Relaxed structures from a DFT study of a free-standing (011) film of 8 cation layers cut from monoclinic (P21/c) HfO2; with 1 HF taken up on each face per 37 Å² cell

They can include metastable forms, forms that only their symmetry keeps from distorting, and reference structures, such as a clean host or a free molecule. Many lattices were held, and may come from another functional. Learned potentials proposed many of the starting structures, and made any amorphous part.

A film (2 F, 2 H, 16 Hf and 32 O atoms), relaxed in r2SCAN+rVV10:
52
Lattice="5.0868 0 0 0.8486 7.3276 0 0 0 30.4" pbc="T T F"
F 2.561 4.42 6.981
H 4.324 6.827 7.643
O 3.351 0.078 8.401
O 0.697 2.8 8.761
Hf 2.137 4.34 8.851
O 1.541 6.408 8.893
Hf 1.66 0.989 9.18
O 2.997 2.536 9.555
O 3.909 4.909 9.671
Hf 5.076 6.469 10.266
O 0.134 1.056 10.625
Hf 4.643 3.101 10.565
O 1.085 4.61 10.734
O 2.512 0.189 10.867
O 3.452 3.673 12.162
O 5.676 6.492 12.338
Hf 1.302 0.654 12.474
O 0.685 2.69 12.493
Hf 1.733 4.616 12.757
O 2.905 6.188 13.312
O 3.028 1.219 13.415
Hf 4.193 2.789 13.959
O 5.253 4.712 14.24
Hf 4.622 6.748 14.278
O 0.25 0.901 14.386
O 2.479 3.74 14.549
O 3.442 7.298 15.848
O 4.823 2.81 16.011
Hf 1.299 4.29 16.118
O 5.755 6.325 16.156
Hf 0.88 0.921 16.438
O 2.045 2.491 16.982
O 3.017 4.85 17.084
Hf 4.189 6.422 17.639
O 4.389 1.02 17.904
Hf 3.771 3.056 17.923
O 5.332 4.547 18.058
O 1.62 0.036 18.235
O 2.561 3.522 19.53
O 4.837 6.427 19.663
Hf 0.43 0.609 19.832
O 4.939 2.655 19.77
Hf 0.846 4.569 20.13
O 2.011 6.129 20.73
O 2.077 1.173 20.841
Hf 3.413 2.721 21.217
O 4.379 4.629 21.503
Hf 3.785 6.697 21.545
O 4.377 0.912 21.634
O 1.72 3.63 21.994
H 1.59 4.205 22.753
F 3.379 6.62 23.419

A film (2 F, 2 H, 16 Hf and 32 O atoms), relaxed in r2SCAN+rVV10:
52
Lattice="5.0868 0 0 0.8486 7.3276 0 0 0 31.4" pbc="T T F"
H 2.466 4.63 7.006
O 2.533 4.342 7.911
F 3.328 0.048 9.438
O 0.694 2.782 9.752
Hf 2.14 4.34 9.793
O 1.537 6.433 9.875
Hf 1.656 0.987 10.175
O 3.013 2.527 10.494
O 3.899 4.917 10.662
Hf 5.084 6.452 11.255
Hf 4.638 3.102 11.532
O 0.139 1.051 11.608
O 1.091 4.604 11.698
O 2.519 0.187 11.857
O 3.448 3.655 13.137
O 5.677 6.478 13.31
Hf 1.304 0.646 13.456
O 0.685 2.684 13.47
Hf 1.734 4.603 13.729
O 2.904 6.176 14.289
O 3.027 1.208 14.4
Hf 4.194 2.78 14.934
O 5.254 4.702 15.215
Hf 4.62 6.736 15.257
O 0.25 0.888 15.363
O 2.48 3.732 15.524
O 3.44 7.283 16.825
O 4.823 2.798 16.986
Hf 1.3 4.278 17.093
O 5.753 6.313 17.133
Hf 0.879 0.909 17.415
O 2.045 2.479 17.956
O 3.015 4.838 18.062
Hf 4.188 6.409 18.616
O 4.388 1.008 18.88
Hf 3.77 3.044 18.899
O 5.332 4.534 19.035
O 1.62 0.024 19.212
O 2.56 3.508 20.505
O 4.836 6.415 20.639
O 4.938 2.642 20.747
Hf 0.428 0.597 20.808
Hf 0.845 4.556 21.106
O 2.01 6.116 21.705
O 2.076 1.16 21.817
Hf 3.411 2.708 22.192
O 4.377 4.617 22.478
Hf 3.784 6.685 22.521
O 4.376 0.899 22.611
O 1.718 3.617 22.969
H 1.59 4.192 23.728
F 3.371 6.61 24.394
